Relaxed surfaces of BeCN2 (Pnma)

Miller indices refer to the conventional cell with roughly a = 4.3 Å, b = 6.3 Å, c = 5.3 Å. A slab's termination, or an adsorbate's site, needn't be the most stable one. Unless it was free, the lattice is the bulk crystal's, which may come from another functional.

A (010) slab (8 Be, 8 C and 16 N atoms), relaxed in r2SCAN:
32
Lattice="4.3195 0 0 0 5.2245 0 0 0 23.4778" pbc="T T F"
C 4.027 0.701 6.714
N 2.617 0.756 6.722
N 0.457 1.856 6.722
C 1.867 1.911 6.714
N 2.41 3.094 6.702
Be 3.963 3.271 6.713
Be 1.803 4.566 6.713
N 0.25 4.742 6.702
N 4.079 0.482 10.061
Be 2.525 0.659 10.061
Be 0.366 1.954 10.061
N 1.919 2.13 10.061
C 2.461 3.313 10.061
N 3.871 3.369 10.061
C 0.302 4.524 10.061
N 1.711 4.468 10.061
C 4.018 0.701 13.416
N 2.608 0.756 13.416
N 0.449 1.856 13.416
C 1.858 1.912 13.416
N 2.401 3.094 13.416
Be 3.954 3.271 13.417
Be 1.794 4.566 13.417
N 0.241 4.742 13.416
N 4.069 0.482 16.776
Be 2.516 0.659 16.765
Be 0.356 1.954 16.765
N 1.909 2.13 16.776
C 2.453 3.314 16.764
N 3.862 3.368 16.756
C 0.293 4.523 16.764
N 1.702 4.468 16.756
